Relaxed structures: CuZn(110) on AlF3(01−12) (rhombohedral trifluoride structure)

The metal film is strained to fit the substrate, and the learned potential PET-MAD placed it. DFT then relaxed the substrate's upper half and the film's two nearest planes, with the rest of the film rigid.

The strained film alone (24 Cu and 24 Zn atoms), relaxed in r2SCAN+rVV10:
48
Lattice="0 5.0022 0 -14.4046 0 0 0 0 29.865" pbc="T T F"
Zn -14.254 1.57 18.041
Zn -7.064 1.594 18.046
Zn -11.873 3.245 18.039
Zn -4.649 3.244 18.039
Zn -9.459 4.88 18.041
Zn -2.271 4.907 18.04
Cu -11.845 0.746 18.201
Cu -4.67 0.738 18.202
Cu -9.487 2.378 18.206
Cu -2.252 2.404 18.202
Cu -14.274 4.071 18.209
Cu -7.043 4.095 18.206
Cu -8.271 0.745 20.163
Cu -1.064 0.747 20.164
Zn -10.673 1.578 20.215
Zn -3.465 1.579 20.199
Cu -13.072 2.416 20.17
Cu -5.862 2.423 20.166
Zn -8.268 3.246 20.19
Zn -1.07 3.249 20.206
Cu -10.671 4.078 20.169
Cu -3.467 4.08 20.174
Zn -13.067 4.917 20.195
Zn -5.867 4.924 20.209
Cu -11.88 0.761 22.227
Cu -4.677 0.761 22.227
Zn -14.28 1.595 22.227
Zn -7.078 1.595 22.227
Cu -9.479 2.429 22.227
Cu -2.277 2.429 22.227
Zn -11.88 3.263 22.227
Zn -4.678 3.263 22.227
Cu -14.28 4.096 22.227
Cu -7.078 4.096 22.227
Zn -9.479 4.93 22.227
Zn -2.277 4.93 22.227
Cu -8.279 0.761 24.282
Cu -1.076 0.761 24.282
Zn -10.679 1.595 24.282
Zn -3.477 1.595 24.282
Cu -13.08 2.429 24.282
Cu -5.878 2.429 24.282
Zn -8.279 3.263 24.282
Zn -1.076 3.263 24.282
Cu -10.679 4.096 24.282
Cu -3.477 4.096 24.282
Zn -13.08 4.93 24.282
Zn -5.878 4.93 24.282

The substrate's slab alone (18 Al and 54 F atoms), relaxed in r2SCAN+rVV10:
72
Lattice="0 5.0022 0 -14.4046 0 0 0 0 29.865" pbc="T T F"
F -11.52 2.199 5.5
F -6.719 2.199 5.5
F -1.917 2.199 5.5
F -13.115 0.629 6.813
F -8.313 0.629 6.813
F -3.512 0.629 6.813
F -13.511 3.173 6.856
F -8.71 3.173 6.856
F -3.908 3.173 6.856
Al -12.036 2.1 7.082
Al -7.235 2.1 7.082
Al -2.433 2.1 7.082
Al -14.403 4.584 7.382
Al -9.601 4.584 7.382
Al -4.8 4.584 7.382
F -10.636 0.99 7.54
F -5.834 0.99 7.54
F -1.033 0.99 7.54
F -11.048 3.596 7.564
F -6.246 3.596 7.564
F -1.445 3.596 7.564
F -12.464 2.004 8.924
F -7.662 2.004 8.924
F -2.861 2.004 8.924
F -13.858 4.514 9.027
F -9.056 4.514 9.027
F -4.255 4.514 9.027
F -11.046 0.427 10.357
F -6.245 0.427 10.357
F -1.443 0.427 10.357
F -10.561 2.929 10.357
F -5.759 2.929 10.357
F -0.957 2.929 10.357
Al -12.004 1.911 10.707
Al -7.202 1.911 10.707
Al -2.401 1.911 10.707
Al -9.603 4.412 10.707
Al -4.801 4.412 10.707
Al 0 4.412 10.707
F -13.439 0.895 11.068
F -8.637 0.895 11.068
F -3.836 0.895 11.068
F -12.961 3.383 11.068
F -8.159 3.383 11.068
F -3.357 3.383 11.068
F -11.446 1.808 12.387
F -6.645 1.808 12.387
F -1.843 1.808 12.387
F -10.06 4.318 12.489
F -5.258 4.318 12.489
F -0.457 4.318 12.489
F -13.44 2.727 13.85
F -8.639 2.727 13.85
F -3.837 2.727 13.85
F -13.029 0.33 13.872
F -8.228 0.33 13.872
F -3.426 0.33 13.872
Al -11.993 1.738 14.03
Al -7.192 1.738 14.03
Al -2.39 1.738 14.03
Al -9.627 4.222 14.332
Al -4.826 4.222 14.332
Al -0.024 4.222 14.332
F -10.708 0.689 14.602
F -5.906 0.689 14.602
F -1.105 0.689 14.602
F -11.102 3.147 14.559
F -6.3 3.147 14.559
F -1.499 3.147 14.559
F -13.913 4.124 15.913
F -9.111 4.124 15.913
F -4.309 4.124 15.913

The strained film alone (24 Cu and 24 Zn atoms), relaxed in r2SCAN+rVV10:
48
Lattice="0 5.0022 0 -14.4046 0 0 0 0 29.865" pbc="T T F"
Zn -7.237 1.578 18.052
Zn -0.034 1.578 18.052
Zn -12.038 3.246 18.052
Zn -4.836 3.246 18.052
Zn -9.637 4.913 18.052
Zn -2.435 4.913 18.052
Cu -12.039 0.744 18.197
Cu -4.837 0.744 18.197
Cu -9.638 2.411 18.197
Cu -2.436 2.411 18.197
Cu -7.237 4.079 18.197
Cu -0.035 4.079 18.197
Cu -8.441 0.746 20.195
Cu -1.239 0.746 20.195
Zn -10.842 1.581 20.217
Zn -3.64 1.581 20.217
Cu -13.243 2.414 20.195
Cu -6.04 2.414 20.195
Zn -8.442 3.248 20.217
Zn -1.24 3.248 20.217
Cu -10.842 4.081 20.195
Cu -3.639 4.081 20.195
Zn -13.243 4.916 20.217
Zn -6.041 4.916 20.217
Cu -12.043 0.746 22.257
Cu -4.841 0.746 22.257
Zn -7.242 1.58 22.257
Zn -0.04 1.58 22.257
Cu -9.643 2.414 22.257
Cu -2.44 2.414 22.257
Zn -12.043 3.247 22.257
Zn -4.841 3.247 22.257
Cu -7.242 4.081 22.257
Cu -0.039 4.081 22.257
Zn -9.643 4.915 22.257
Zn -2.44 4.915 22.257
Cu -8.442 0.746 24.312
Cu -1.24 0.746 24.312
Zn -10.843 1.58 24.312
Zn -3.641 1.58 24.312
Cu -13.244 2.414 24.312
Cu -6.041 2.414 24.312
Zn -8.442 3.247 24.312
Zn -1.24 3.247 24.312
Cu -10.843 4.081 24.312
Cu -3.641 4.081 24.312
Zn -13.244 4.915 24.312
Zn -6.041 4.915 24.312
